Relaxed structures from a DFT study of one HCl molecule in amorphous SiOCN with 11% H (modelled as Si40O40N18C10H14)

They can include metastable forms, forms that only their symmetry keeps from distorting, and reference structures, such as a clean host or a free molecule. Many lattices were held, and may come from another functional. Learned potentials proposed many of the starting structures, and made any amorphous part.

A cell of the film with one added HCl (10 C, 1 Cl, 15 H, 18 N, 40 O and 40 Si atoms), relaxed in r2SCAN+rVV10:
124
Lattice="11.8071 -0.0246 -0.1788 -0.0242 11.4162 0.0065 -0.1796 0.0069 11.4107" pbc="T T T"
Si 10.064 10.134 -0.102
Si 5.217 6.209 -0.03
O 5.9 7.723 -0.049
C 0.743 0.796 0.051
C 2.251 3.483 0.05
Si 7.712 4.767 0.35
Si 9.014 7.56 0.299
C 3.328 6.576 0.356
Si 10.785 3.932 0.473
H 3.82 10.59 0.536
N 1.537 9.346 0.643
C 4.267 9.604 0.638
O 4.036 1.292 0.762
Si 1.288 2.333 1.107
N 6.116 5.1 1.062
Si 2.955 8.413 1.13
Si 2.647 5.106 1.327
H 5.111 9.665 1.334
H 7.675 10.265 1.262
C 9.193 4.322 1.384
N 10.855 10.022 1.418
Si 0.698 10.672 1.375
O 11.762 3.079 1.508
H 9.048 3.373 1.919
N 9.182 7.708 1.989
H 9.303 5.109 2.143
Si 3.886 1.654 2.33
O 2.325 2.21 2.395
Si 5.407 4.25 2.423
O 3.87 4.76 2.376
H 0.337 5.374 2.416
Cl 7.241 10.835 2.35
H 8.339 7.868 2.539
Si 10.479 8.732 2.506
O 5.16 2.623 2.565
C 1.383 5.52 2.681
O 2.713 8.086 2.704
O 1.284 11.093 2.842
O 0.031 7.918 2.868
Si 1.44 7.261 3.304
O 3.815 0.437 3.393
H 1.613 4.795 3.472
H 8.407 1.79 3.614
N 6.378 4.446 3.795
H 6.684 5.394 4.01
O 9.949 9.231 3.958
Si 2.358 0.051 4.076
H 9.294 3.251 4.05
C 8.615 2.483 4.444
H 1.683 2.309 4.578
O 10.357 0.268 4.884
O 1.543 7.569 4.907
O 2.568 10.078 4.901
Si 7.06 3.369 4.976
C 1.699 1.401 5.196
Si 10.448 10.103 5.211
H 0.64 1.149 5.331
Si 1.599 9.023 5.643
Si 9.551 1.467 5.669
O 6.029 2.319 5.69
H 8.858 7.588 5.735
O 0.144 9.71 5.736
O 7.517 4.429 6.088
H 0.739 6.337 6.165
N 8.094 7.108 6.203
O 9.492 9.759 6.476
O 10.685 2.247 6.555
O 9.966 5.063 6.623
O 8.496 0.725 6.673
Si 8.42 5.52 6.805
Si 2.337 1.941 6.88
N 0.762 5.684 6.94
O 3.899 1.571 7.024
N 6.819 9.776 6.952
O 2.381 3.566 7.058
O 5.597 7.352 7.142
O 2.082 8.702 7.128
Si 5.451 1.969 7.169
Si 7.05 8.071 7.171
Si 8.32 10.626 7.211
O 3.582 5.898 7.258
Si 2.218 5.087 7.581
Si 11.216 5.17 7.653
O 4.06 10.298 7.766
O 6.068 0.654 7.893
Si 11.511 2.139 7.956
N 1.217 1.33 8.106
O 5.817 3.212 8.14
Si 5.637 10.517 8.056
Si 4.602 6.701 8.256
O 7.996 5.384 8.361
Si 2.875 9.348 8.369
N -0.033 3.763 8.725
O 10.682 6.246 8.774
N 7.589 7.921 8.826
O 8.483 10.514 8.827
O 10.667 1.176 8.958
N 2.099 5.309 9.306
C 3.694 7.992 9.291
N 1.767 10.218 9.396
Si 7.315 6.372 9.454
Si 1.636 0.512 9.627
Si 5.844 3.908 9.594
C 5.526 5.726 9.577
Si 7.618 9.403 9.671
N 5.957 9.92 9.665
O 3.086 1.231 9.83
Si 0.995 4.263 10.122
Si 2.436 6.829 10.075
N 0.881 7.581 10.099
Si 11.308 6.574 10.235
O 11.047 9.796 10.18
Si 0.772 9.243 10.442
O 4.725 3.169 10.491
O 7.22 3.747 10.505
Si 4.861 8.898 10.543
Si 10.642 1.26 10.58
O 10.169 2.781 10.839
Si 3.467 2.328 10.957
N 7.999 6.266 11.021
O 9.482 0.277 11.121
N 8.455 9.18 11.149
N -0.176 5.088 11.172
O 10.387 7.404 11.25

A cell of the film with one added HCl (10 C, 1 Cl, 15 H, 18 N, 40 O and 40 Si atoms), relaxed in r2SCAN+rVV10:
124
Lattice="11.8071 -0.0246 -0.1788 -0.0242 11.4162 0.0065 -0.1796 0.0069 11.4107" pbc="T T T"
O 10.578 7.383 -0.143
O 5.902 7.717 -0.055
Si 10.067 10.098 -0.116
Si 5.217 6.205 -0.034
C 0.747 0.798 0.052
C 2.251 3.488 0.058
Si 9.016 7.552 0.294
Si 7.706 4.758 0.35
C 3.331 6.584 0.355
H 8.308 0.76 0.533
Si 10.772 3.93 0.47
N 1.552 9.354 0.644
H 3.852 10.598 0.558
C 4.292 9.608 0.651
O 4.008 1.303 0.788
Si 1.28 2.341 1.111
N 6.108 5.092 1.059
Si 2.969 8.419 1.136
Cl 7.274 1.049 1.284
Si 2.647 5.12 1.332
H 5.152 9.659 1.331
C 9.191 4.332 1.385
N 10.853 10.02 1.406
Si 0.698 10.67 1.375
O 11.75 3.08 1.504
H 9.045 3.396 1.941
N 9.181 7.704 1.985
H 9.309 5.139 2.122
Si 3.848 1.666 2.354
O 2.291 2.22 2.416
Si 5.396 4.261 2.433
O 3.865 4.798 2.392
H 0.322 5.411 2.373
H 8.336 7.855 2.532
Si 10.467 8.74 2.503
O 5.1 2.647 2.615
C 1.363 5.536 2.663
O 2.712 8.09 2.707
O 1.266 11.092 2.848
O 0.026 7.946 2.902
Si 1.437 7.269 3.307
O 3.79 0.437 3.402
H 1.564 4.801 3.453
H 8.422 1.817 3.615
N 6.391 4.447 3.789
O 9.905 9.269 3.934
H 6.726 5.39 3.985
Si 2.338 0.045 4.085
H 9.306 3.27 4.076
C 8.627 2.495 4.457
H 1.655 2.3 4.587
O 10.365 0.273 4.893
O 1.558 7.553 4.913
O 2.552 10.072 4.906
Si 7.065 3.372 4.977
C 1.685 1.395 5.207
Si 10.435 10.104 5.202
H 0.629 1.138 5.357
Si 1.59 9.009 5.644
Si 9.555 1.472 5.675
O 6.031 2.32 5.687
O 0.124 9.675 5.713
H 8.875 7.591 5.764
O 7.507 4.434 6.093
H 0.738 6.324 6.16
N 8.095 7.105 6.197
O 9.486 9.755 6.469
O 10.694 2.249 6.558
O 9.965 5.061 6.624
O 8.5 0.724 6.676
Si 8.419 5.518 6.806
Si 2.341 1.94 6.881
N 0.761 5.678 6.941
N 6.816 9.771 6.944
O 3.902 1.565 7.017
O 2.386 3.564 7.061
O 5.592 7.347 7.13
O 2.064 8.706 7.136
Si 5.453 1.966 7.165
Si 7.045 8.065 7.164
Si 8.316 10.623 7.207
O 3.578 5.9 7.257
Si 2.217 5.085 7.582
Si 11.214 5.168 7.655
O 4.06 10.294 7.756
O 6.07 0.649 7.886
Si 11.522 2.139 7.956
Si 5.638 10.512 8.049
N 1.227 1.33 8.113
O 5.81 3.205 8.142
Si 4.602 6.699 8.252
O 8.002 5.378 8.363
Si 2.878 9.347 8.366
N -0.031 3.761 8.729
O 10.685 6.249 8.774
N 7.578 7.912 8.817
O 8.479 10.509 8.822
O 10.674 1.174 8.954
N 2.1 5.308 9.308
C 3.697 7.993 9.289
N 1.779 10.22 9.4
Si 7.313 6.365 9.452
Si 1.649 0.512 9.631
Si 5.841 3.903 9.594
C 5.523 5.721 9.573
Si 7.619 9.391 9.666
N 5.958 9.915 9.656
O 3.095 1.232 9.843
Si 0.998 4.263 10.125
Si 2.44 6.83 10.075
N 0.884 7.579 10.104
Si 11.31 6.57 10.237
O 11.063 9.798 10.174
Si 0.785 9.242 10.443
O 4.729 3.166 10.503
O 7.222 3.75 10.494
Si 4.868 8.898 10.543
Si 10.665 1.259 10.571
O 10.148 2.761 10.852
Si 3.468 2.332 10.97
N 7.996 6.259 11.02
O 9.497 0.258 11.095
N 8.478 9.151 11.114
N -0.184 5.078 11.165

A cell of the film with one added HCl (10 C, 1 Cl, 15 H, 18 N, 40 O and 40 Si atoms), relaxed in r2SCAN+rVV10:
124
Lattice="11.8071 -0.0246 -0.1788 -0.0242 11.4162 0.0065 -0.1796 0.0069 11.4107" pbc="T T T"
O 10.645 7.438 -0.14
O 5.963 7.776 -0.062
Si 10.11 10.188 -0.111
C 0.803 0.856 0.047
C 2.313 3.542 0.047
Si 5.278 6.265 -0.039
Si 7.772 4.824 0.344
Si 9.082 7.616 0.286
C 3.392 6.638 0.351
Si 10.844 3.99 0.467
H 3.905 10.652 0.545
N 1.606 9.406 0.641
C 4.348 9.663 0.641
O 4.089 1.348 0.761
Si 1.347 2.394 1.103
N 6.174 5.157 1.056
Si 3.027 8.475 1.127
Si 2.707 5.169 1.32
H 5.205 9.711 1.324
C 9.254 4.381 1.38
N 10.917 10.077 1.406
Si 0.76 10.732 1.366
O 0.014 3.163 1.682
H 9.111 3.435 1.919
N 9.25 7.759 1.981
H 9.366 5.172 2.134
Si 3.939 1.717 2.327
O 2.38 2.273 2.395
Si 5.463 4.312 2.418
O 3.924 4.822 2.376
H 0.386 5.478 2.363
H 8.402 7.883 2.532
Si 10.537 8.794 2.489
O 5.215 2.684 2.558
C 1.428 5.596 2.656
O 2.775 8.15 2.7
O 1.339 11.156 2.836
O 0.088 8.008 2.937
Si 1.509 7.325 3.308
O 3.871 0.497 3.388
H 1.62 4.857 3.446
Cl 7.054 10.701 3.353
H 8.253 10.224 3.452
H 8.465 1.861 3.614
N 6.434 4.506 3.79
O 9.941 9.361 3.909
H 6.739 5.454 4.006
Si 2.413 0.111 4.07
H 9.355 3.323 4.057
C 8.677 2.551 4.444
H 1.75 2.371 4.575
O 10.427 0.337 4.888
O 1.648 7.606 4.913
O 2.618 10.138 4.897
Si 7.115 3.43 4.973
C 1.759 1.462 5.191
Si 10.5 10.169 5.197
H 0.697 1.218 5.323
Si 1.662 9.067 5.632
Si 9.608 1.534 5.671
O 6.083 2.379 5.684
O 0.182 9.712 5.676
H 8.951 7.651 5.794
O 7.567 4.491 6.086
H 0.796 6.388 6.16
N 8.155 7.164 6.196
O 9.543 9.814 6.454
O 10.743 2.311 6.556
O 10.023 5.121 6.622
O 8.556 0.781 6.668
Si 8.476 5.575 6.804
Si 2.396 1.999 6.878
N 0.818 5.74 6.939
N 6.873 9.827 6.945
O 3.957 1.627 7.021
O 2.439 3.623 7.055
O 5.653 7.398 7.125
O 2.117 8.778 7.131
Si 5.51 2.023 7.163
Si 7.102 8.123 7.163
Si 8.371 10.68 7.2
O 3.636 5.956 7.251
Si 2.274 5.144 7.577
Si 11.272 5.227 7.653
O 4.118 10.353 7.757
O 6.128 0.707 7.882
Si 11.571 2.197 7.956
Si 5.696 10.57 8.048
N 1.275 1.385 8.102
O 5.877 3.263 8.138
Si 4.661 6.755 8.248
O 8.057 5.433 8.36
Si 2.933 9.409 8.366
N 0.028 3.82 8.723
O 10.741 6.306 8.774
N 7.637 7.973 8.814
O 8.545 10.565 8.813
O 10.725 1.233 8.955
N 2.16 5.367 9.302
C 3.755 8.05 9.283
Si 7.373 6.426 9.448
N 1.831 10.278 9.399
Si 1.695 0.57 9.626
Si 5.904 3.961 9.59
C 5.584 5.779 9.57
Si 7.682 9.454 9.665
N 6.019 9.976 9.654
O 3.145 1.293 9.826
Si 1.057 4.319 10.118
Si 2.499 6.889 10.07
N 0.944 7.639 10.096
Si 11.373 6.629 10.234
O 11.113 9.857 10.181
Si 0.834 9.302 10.441
O 4.789 3.222 10.492
O 7.279 3.801 10.504
Si 4.929 8.956 10.536
Si 10.699 1.315 10.576
O 10.226 2.836 10.836
Si 3.528 2.386 10.954
N 8.063 6.32 11.013
O 9.54 0.334 11.118
N 8.538 9.211 11.113
N -0.113 5.14 11.164

A cell of the film with one added HCl (10 C, 1 Cl, 15 H, 18 N, 40 O and 40 Si atoms), relaxed in r2SCAN+rVV10:
124
Lattice="11.8071 -0.0246 -0.1788 -0.0242 11.4162 0.0065 -0.1796 0.0069 11.4107" pbc="T T T"
O 10.604 7.372 -0.095
O 5.927 7.716 -0.068
Si 10.056 10.113 -0.104
C 0.743 0.79 0.048
C 2.264 3.475 0.036
Si 5.24 6.205 -0.045
Si 7.726 4.759 0.334
C 3.365 6.58 0.337
Si 9.03 7.542 0.298
Si 10.784 3.935 0.453
H 3.866 10.596 0.524
N 1.564 9.354 0.632
C 4.308 9.607 0.626
O 4.022 1.28 0.761
Si 1.307 2.32 1.087
N 6.135 5.094 1.051
Si 2.985 8.425 1.116
Si 2.688 5.115 1.292
H 5.162 9.657 1.313
C 9.2 4.312 1.371
N 10.861 10.007 1.412
Si 0.701 10.662 1.371
O 11.773 3.075 1.501
H 9.048 3.352 1.884
N 9.187 7.689 1.992
H 9.308 5.082 2.146
Si 3.879 1.651 2.329
H 0.383 5.464 2.295
O 2.321 2.215 2.393
Si 5.425 4.238 2.409
O 3.889 4.747 2.357
H 8.347 7.833 2.547
Si 10.479 8.725 2.505
O 5.166 2.608 2.55
C 1.422 5.57 2.591
O 2.741 8.12 2.691
O 1.281 11.094 2.837
O 0.046 7.947 2.916
H 11.524 3.559 3.132
Si 1.473 7.279 3.28
O 3.808 0.431 3.388
H 1.612 4.847 3.392
H 9.077 2.79 3.701
H 8.05 1.364 3.838
N 6.394 4.418 3.784
O 9.907 9.259 3.932
H 6.73 5.355 3.999
Si 2.354 0.035 4.077
Cl 11.167 4.101 4.269
C 8.451 2.228 4.393
H 1.74 2.303 4.575
O 10.407 0.244 4.934
Si 7.038 3.301 4.95
O 1.614 7.523 4.889
O 2.561 10.059 4.894
C 1.709 1.394 5.19
Si 10.456 10.066 5.212
H 0.637 1.184 5.297
Si 1.616 8.975 5.629
Si 9.526 1.423 5.671
O 5.952 2.33 5.692
H 8.817 7.531 5.674
O 0.138 9.614 5.704
O 7.624 4.329 6.032
H 0.685 6.242 6.117
N 8.059 7.062 6.164
O 9.499 9.709 6.472
O 10.607 2.243 6.585
O 8.488 0.675 6.683
O 9.985 5.103 6.656
Si 8.418 5.483 6.777
Si 2.309 1.954 6.878
N 6.822 9.749 6.934
O 2.32 3.585 7.01
N 0.757 5.774 7.012
O 3.865 1.592 7.082
O 5.584 7.338 7.127
Si 7.044 8.041 7.15
O 2.095 8.686 7.12
Si 5.424 1.963 7.181
Si 8.33 10.578 7.208
O 3.592 5.871 7.256
Si 2.206 5.099 7.574
Si 11.213 5.204 7.698
O 4.067 10.287 7.751
O 6.056 0.64 7.873
Si 11.475 2.145 7.96
Si 5.646 10.498 8.037
N 1.192 1.346 8.105
O 5.831 3.201 8.141
Si 4.604 6.686 8.25
O 7.959 5.347 8.322
Si 2.883 9.341 8.356
N -0.051 3.767 8.735
O 10.655 6.257 8.827
N 7.594 7.892 8.797
O 8.497 10.479 8.82
O 10.656 1.165 8.966
N 2.104 5.299 9.303
C 3.702 7.986 9.281
Si 7.325 6.349 9.432
N 1.767 10.214 9.377
Si 1.627 0.508 9.61
Si 5.853 3.895 9.592
C 5.533 5.712 9.572
N 5.974 9.899 9.641
Si 7.634 9.367 9.662
O 3.081 1.217 9.822
Si 1.001 4.251 10.114
Si 2.45 6.824 10.068
N 0.895 7.573 10.111
O 11.058 9.787 10.185
Si 11.324 6.573 10.268
Si 0.782 9.24 10.435
O 4.741 3.142 10.491
O 7.231 3.731 10.499
Si 4.883 8.888 10.525
Si 10.638 1.241 10.583
O 10.173 2.764 10.848
Si 3.473 2.312 10.944
N 8.026 6.248 10.995
O 9.48 0.26 11.127
N 8.485 9.132 11.113
N -0.161 5.073 11.173

A cell of the film with one added HCl (10 C, 1 Cl, 15 H, 18 N, 40 O and 40 Si atoms), relaxed in r2SCAN+rVV10:
124
Lattice="11.2097 -0.1051 0.1623 -0.1026 11.5566 -0.0833 0.1609 -0.0828 11.475" pbc="T T T"
H 6.247 1.808 0.174
Si 4.416 4.351 0.15
Si 5.139 7.06 0.18
C 6.141 0.727 0.363
Si 0.533 9.826 0.44
O 11.201 1.154 0.504
O 10.264 9.052 0.451
Si 3.44 9.265 0.484
Si 8.214 7.204 0.599
N 1.826 8.71 0.616
C 6.681 6.16 0.737
Si 7.912 0.326 0.946
Si 4.33 0.573 0.952
H 0.3 3.72 1.036
O 4.484 8.191 1.129
O 8.8 1.674 1.308
O 3.818 10.619 1.317
H 1.663 8.138 1.446
Si 10.389 1.677 1.779
N 0.03 3.246 1.894
N 4.838 4.248 1.893
O 0.498 10.411 1.99
O 8.845 7.2 2.061
O 4.053 1.698 2.156
O 7.774 10.937 2.202
Si 6.14 5.348 2.288
N 7.613 4.634 2.843
Si 4.481 3.015 3.102
Si 8.743 5.946 3.077
N 10.483 0.733 3.198
O 10.156 5.244 3.171
O 5.79 6.473 3.447
Si 11.175 4.038 3.473
Si 10.876 10.703 3.481
O 6.869 8.911 3.575
Si 7.902 10.158 3.611
O 5.938 2.783 3.834
O 8.385 2.061 3.946
O 1.137 5.061 3.937
H 0.761 7.953 3.882
N 9.541 9.627 3.883
Si 7.435 3.374 4.003
Si 6.675 7.505 4.369
Si 9.85 1.628 4.487
H 2.363 3.011 4.522
O 10.743 2.976 4.634
C 8.422 6.863 4.582
C 3.402 3.305 4.729
O 0.564 10.924 4.728
C 0.271 7.716 4.838
Si 9.676 8.218 4.939
O 7.391 11.032 4.936
H 5.405 11.031 5.027
Cl 4.109 11.076 4.977
H 3.798 2.439 5.293
Si 0.599 5.922 5.267
N 7.88 4.052 5.506
H 0.764 8.364 5.578
O 5.88 7.811 5.744
Si 8.698 5.552 5.787
N 9.79 0.62 5.864
O 4.103 5.977 6.01
Si 3.182 4.632 6.177
N 10.359 5.253 6.192
Si 8.205 0.202 6.315
O 1.738 5.433 6.316
Si 11.289 -0.107 6.377
O 9.162 8.665 6.436
O 7.398 1.581 6.648
O 0.809 1.302 6.832
Si 4.841 7.186 6.818
Si 7.768 3.146 6.954
O 7.94 6.124 7.069
O 0.044 10.438 7.319
O 8.246 10.813 7.537
O 3.334 3.85 7.641
O 4.117 8.431 7.564
H 3.296 11.319 7.588
Si 10.502 4.487 7.726
H 1.577 7.644 7.812
Si 8.621 9.245 7.844
N 9.192 3.386 7.907
N 6.562 3.882 7.935
O 0.558 3.657 7.978
O 5.504 6.358 8.024
Si 6.883 5.559 8.138
Si 0.611 2.058 8.276
O 7.18 8.727 8.444
N 3.147 10.868 8.485
C 1.634 8.314 8.676
Si 0.29 9.57 8.738
O 10.553 5.718 8.82
Si 3.271 9.187 8.754
O 4.769 2.112 9.002
Si 3.316 2.914 9.006
N 2.069 1.718 9.069
C 9.797 8.702 9.198
Si 6.159 2.883 9.27
O 7.51 1.931 9.435
N 10.417 1.54 9.46
Si 9.018 2.616 9.47
C 7.751 6.186 9.577
Si 9.54 6.73 9.573
H 1.489 7.693 9.573
Si 2.495 0.216 9.836
Si 7.034 7.862 9.804
O 5.509 7.712 10.232
C 0.767 10.758 10.208
O 3.717 9.375 10.344
N 6.002 3.9 10.646
Si 10.681 0.34 10.696
H 6.266 0.211 10.823
C 3.097 3.601 10.756
N 8.81 3.779 10.761
H 2.399 4.448 10.763
Si 7.418 4.881 10.869
Si 9.262 9.426 10.853
O 3.445 0.663 11.133
H 9.663 4.258 11.052
N 9.056 11.122 11.073
H 2.6 2.763 11.246
O 9.686 6.514 11.214
N 7.858 8.531 11.228
O 4.184 5.846 11.452

A cell of the film with one added HCl (10 C, 1 Cl, 15 H, 18 N, 40 O and 40 Si atoms), relaxed in r2SCAN+rVV10:
124
Lattice="11.2097 -0.1051 0.1623 -0.1026 11.5566 -0.0833 0.1609 -0.0828 11.475" pbc="T T T"
H 6.248 1.799 0.166
Si 4.414 4.349 0.151
Si 5.14 7.056 0.183
C 6.139 0.717 0.353
O 10.262 9.045 0.445
Si 0.527 9.824 0.437
O 11.195 1.14 0.503
Si 3.437 9.259 0.471
Si 8.215 7.196 0.597
N 1.827 8.71 0.607
C 6.679 6.154 0.737
Si 7.911 0.313 0.942
Si 4.334 0.577 0.941
H 0.297 3.71 1.033
O 4.486 8.199 1.124
O 8.796 1.663 1.301
O 3.813 10.618 1.338
H 1.666 8.128 1.431
Si 10.384 1.666 1.779
N 0.032 3.232 1.891
N 4.837 4.237 1.892
O 0.501 10.403 1.989
O 8.853 7.184 2.055
O 4.059 1.678 2.165
O 7.766 10.92 2.19
Si 6.141 5.34 2.288
N 7.612 4.625 2.838
Si 4.484 3.01 3.104
Si 8.745 5.934 3.074
N 10.475 0.721 3.195
O 10.156 5.228 3.166
H 3.837 10.432 3.259
O 5.785 6.461 3.447
Si 11.177 4.025 3.471
Si 10.865 10.689 3.478
O 6.875 8.888 3.555
Si 7.891 10.15 3.609
O 5.938 2.777 3.834
O 8.39 2.06 3.937
O 1.138 5.05 3.934
H 0.771 7.952 3.888
N 9.537 9.607 3.866
Si 7.437 3.366 4.001
Si 6.676 7.495 4.364
Si 9.849 1.618 4.488
H 2.364 2.995 4.527
Cl 3.884 10.28 4.547
O 10.75 2.962 4.632
C 8.422 6.851 4.577
C 3.403 3.291 4.732
O 0.542 10.914 4.726
C 0.27 7.707 4.836
Si 9.675 8.209 4.93
O 7.418 11.027 4.919
H 3.805 2.429 5.298
Si 0.597 5.913 5.262
N 7.876 4.044 5.504
H 0.758 8.352 5.583
O 5.896 7.787 5.748
Si 8.695 5.544 5.784
N 9.786 0.626 5.874
O 4.099 5.97 6.011
Si 3.179 4.626 6.179
N 10.357 5.243 6.187
Si 8.194 0.19 6.301
O 1.734 5.422 6.314
Si 11.28 -0.113 6.375
O 9.162 8.654 6.43
O 7.392 1.573 6.646
O 0.816 1.287 6.835
Si 4.843 7.179 6.813
Si 7.764 3.135 6.951
O 7.939 6.114 7.068
O 0.043 10.43 7.318
O 8.242 10.805 7.53
O 3.331 3.844 7.643
O 4.122 8.435 7.554
H 3.237 11.324 7.576
Si 10.498 4.478 7.722
H 1.584 7.637 7.814
Si 8.617 9.238 7.834
N 9.186 3.38 7.906
N 6.557 3.874 7.931
O 0.554 3.648 7.973
O 5.497 6.351 8.026
Si 6.879 5.552 8.134
Si 0.606 2.05 8.274
O 7.178 8.719 8.441
N 3.146 10.869 8.477
C 1.639 8.31 8.676
Si 3.274 9.187 8.745
Si 0.287 9.561 8.733
O 10.55 5.71 8.816
O 4.762 2.107 9.008
Si 3.311 2.91 9.009
N 2.064 1.715 9.074
C 9.794 8.692 9.192
Si 6.155 2.879 9.268
O 7.504 1.926 9.436
N 10.413 1.535 9.458
Si 9.013 2.611 9.468
C 7.747 6.179 9.573
Si 9.537 6.723 9.566
H 1.497 7.692 9.575
Si 2.485 0.21 9.833
Si 7.03 7.853 9.8
O 5.504 7.706 10.232
C 0.763 10.751 10.204
O 3.724 9.394 10.339
N 5.996 3.898 10.644
Si 10.674 0.333 10.692
H 6.265 0.204 10.812
C 3.093 3.599 10.759
N 8.806 3.773 10.76
H 2.394 4.445 10.768
Si 9.259 9.417 10.846
Si 7.415 4.876 10.866
H 9.659 4.254 11.049
O 3.44 0.645 11.135
N 9.052 11.113 11.065
H 2.596 2.761 11.25
O 9.684 6.507 11.208
N 7.856 8.522 11.224
O 4.178 5.846 11.467

A cell of the film with one added HCl (10 C, 1 Cl, 15 H, 18 N, 40 O and 40 Si atoms), relaxed in r2SCAN+rVV10:
124
Lattice="11.2097 -0.1051 0.1623 -0.1026 11.5566 -0.0833 0.1609 -0.0828 11.475" pbc="T T T"
Si 4.422 4.342 0.145
H 6.274 1.83 0.163
Si 5.131 7.057 0.179
C 6.149 0.751 0.344
H 10.75 6.301 0.302
O 10.29 9.033 0.425
Si 0.542 9.855 0.435
O 11.187 1.15 0.518
Si 3.481 9.302 0.472
Cl 0.774 5.935 0.558
Si 8.188 7.215 0.621
N 1.867 8.799 0.598
C 6.679 6.165 0.743
Si 7.906 0.324 0.938
Si 4.349 0.592 0.944
H 0.241 3.756 1.105
O 4.487 8.193 1.122
O 8.787 1.669 1.308
H 1.697 8.119 1.34
O 3.89 10.633 1.325
Si 10.371 1.665 1.797
N -0.001 3.22 1.938
N 4.835 4.247 1.891
O 8.928 7.121 2.031
O 0.474 10.416 1.988
O 4.061 1.697 2.162
O 7.759 10.927 2.185
Si 6.128 5.349 2.292
N 7.595 4.63 2.838
Si 4.486 3.019 3.101
Si 8.735 5.917 3.098
N 10.456 0.715 3.21
O 10.096 5.16 3.335
O 5.772 6.474 3.446
Si 11.184 3.995 3.522
O 6.861 8.903 3.546
Si 10.855 10.691 3.484
Si 7.882 10.164 3.606
O 5.942 2.777 3.834
O 1.145 5.044 3.947
H 0.734 7.936 3.854
N 9.523 9.613 3.868
O 8.413 2.087 3.953
Si 7.436 3.375 4.007
Si 6.659 7.512 4.361
Si 9.861 1.616 4.511
H 2.375 2.992 4.534
C 8.398 6.87 4.577
O 10.803 2.924 4.698
C 3.41 3.302 4.734
O 0.548 10.908 4.73
C 0.256 7.71 4.819
Si 9.661 8.216 4.929
O 7.402 11.039 4.919
H 3.825 2.45 5.306
Si 0.596 5.921 5.26
N 7.87 4.063 5.509
H 0.756 8.365 5.549
O 5.865 7.824 5.735
Si 8.698 5.557 5.783
N 9.783 0.609 5.885
O 4.104 5.977 6.012
Si 3.177 4.636 6.179
N 10.358 5.259 6.195
Si 8.186 0.198 6.303
O 1.737 5.443 6.318
Si 11.28 -0.118 6.381
O 9.156 8.667 6.431
O 7.396 1.589 6.642
O 0.815 1.283 6.838
Si 4.837 7.191 6.814
Si 7.769 3.15 6.953
O 7.954 6.132 7.077
O 0.05 10.422 7.318
O 8.223 10.815 7.535
O 3.339 3.847 7.637
O 4.109 8.44 7.554
H 3.211 11.327 7.574
Si 10.507 4.486 7.72
Si 8.612 9.254 7.833
N 9.194 3.391 7.906
N 6.568 3.89 7.937
H 1.59 7.63 7.859
O 0.561 3.655 7.966
O 5.51 6.371 8.019
Si 6.885 5.566 8.135
Si 0.616 2.058 8.273
O 7.178 8.73 8.451
N 3.139 10.875 8.477
C 1.645 8.316 8.711
Si 0.296 9.571 8.743
O 10.554 5.722 8.816
Si 3.282 9.196 8.76
O 4.787 2.104 8.985
Si 3.333 2.906 9
N 2.077 1.72 9.063
C 9.792 8.703 9.186
Si 6.169 2.884 9.267
O 7.521 1.935 9.429
N 10.423 1.549 9.462
Si 9.026 2.621 9.467
Si 9.526 6.749 9.516
C 7.752 6.193 9.58
H 1.506 7.71 9.62
Si 2.49 0.221 9.836
Si 7.032 7.867 9.809
O 5.51 7.706 10.231
C 0.761 10.773 10.203
O 3.778 9.418 10.331
N 6.017 3.901 10.647
Si 10.68 0.35 10.699
C 3.129 3.576 10.744
H 2.428 4.417 10.744
H 6.268 0.24 10.802
N 8.821 3.782 10.762
Si 9.273 9.426 10.85
Si 7.428 4.88 10.87
O 3.441 0.651 11.138
H 9.687 4.218 11.079
N 9.059 11.118 11.069
H 2.623 2.748 11.239
O 9.669 6.538 11.182
N 7.864 8.536 11.238
O 4.19 5.836 11.446
